Relaxed crystal structures

KNiCoTe2 (I-4m2), relaxed in r2SCAN:
{"group": "I-4m2", "cell": {"a": 4.065, "c": 14.76}, "sites": [["K", "2a", 0, 0, 0], ["Ni", "2c", 0, 0.5, 0.25], ["Co", "2d", 0, 0.5, 0.75], ["Te", "4e", 0, 0, 0.3529]]}

K3NiO2 (P4/mmm), relaxed in r2SCAN:
{"group": "P4/mmm", "cell": {"a": 4.028, "c": 8.708}, "sites": [["Ni", "1a", 0, 0, 0], ["K", "1b", 0, 0, 0.5], ["K", "2h", 0.5, 0.5, 0.1931], ["O", "2g", 0, 0, 0.1978]]}

K7Ni3O6 (P4/mmm), relaxed in r2SCAN:
{"group": "P4/mmm", "cell": {"a": 3.973, "c": 21.468}, "sites": [["Ni", "1a", 0, 0, 0], ["O", "2g", 0, 0, 0.0785], ["K", "2h", 0.5, 0.5, 0.0915], ["K", "2g", 0, 0, 0.203], ["O", "2h", 0.5, 0.5, 0.2179], ["Ni", "2h", 0.5, 0.5, 0.2967], ["O", "2h", 0.5, 0.5, 0.3763], ["K", "2g", 0, 0, 0.3721], ["K", "1d", 0.5, 0.5, 0.5]]}

K3NiO2 (I4/mmm), relaxed in r2SCAN:
{"group": "I4/mmm", "cell": {"a": 5.358, "c": 8.8}, "sites": [["Ni", "2a", 0, 0, 0], ["K", "2b", 0, 0, 0.5], ["K", "4d", 0, 0.5, 0.25], ["O", "4e", 0, 0, 0.1989]]}
